Relaxed crystal structures

Sn2O3 (R-3), relaxed in HSEsol:
{"group": "R-3", "cell": {"a": 5.282, "c": 21.359}, "sites": [["Sn", "6c", 0, 0, 0.3975], ["Sn", "6c", 0, 0, 0.1669], ["O", "18f", 0.334, 0.0133, 0.2182]]}

SnO2 (I-43m), relaxed in r2SCAN+rVV10:
{"group": "I-43m", "cell": {"a": 9.993}, "sites": [["Sn", "12d", 0.25, 0.5, 0], ["O", "24g", 0.1401, 0.1401, 0.4227]]}

SnO2 (Fd-3m), relaxed in r2SCAN+rVV10:
{"group": "Fd-3m", "origin": 2, "cell": {"a": 8.817}, "sites": [["Sn", "8a", 0.125, 0.125, 0.125], ["O", "16c", 0, 0, 0]]}

SnO2 (P42/mcm), relaxed in r2SCAN+rVV10:
{"group": "P4_2/mcm", "cell": {"a": 4.086, "c": 5.768}, "sites": [["Sn", "2b", 0, 0, 0.25], ["O", "4i", 0.2367, 0.2367, 0]]}

Sn(O2)2 (I41/amd), relaxed in r2SCAN+rVV10:
{"group": "I4_1/amd", "origin": 2, "cell": {"a": 8.305, "c": 4.462}, "sites": [["Sn", "4a", 0, 0.75, 0.125], ["O", "16h", 0, 0.057, 0.1332]]}

SnO2 (P42/mmc), relaxed in r2SCAN+rVV10:
{"group": "P4_2/mmc", "cell": {"a": 5.983, "c": 9.469}, "sites": [["Sn", "2c", 0, 0.5, 0], ["Sn", "2e", 0, 0, 0.25], ["O", "8o", 0, 0.2773, 0.1482]]}
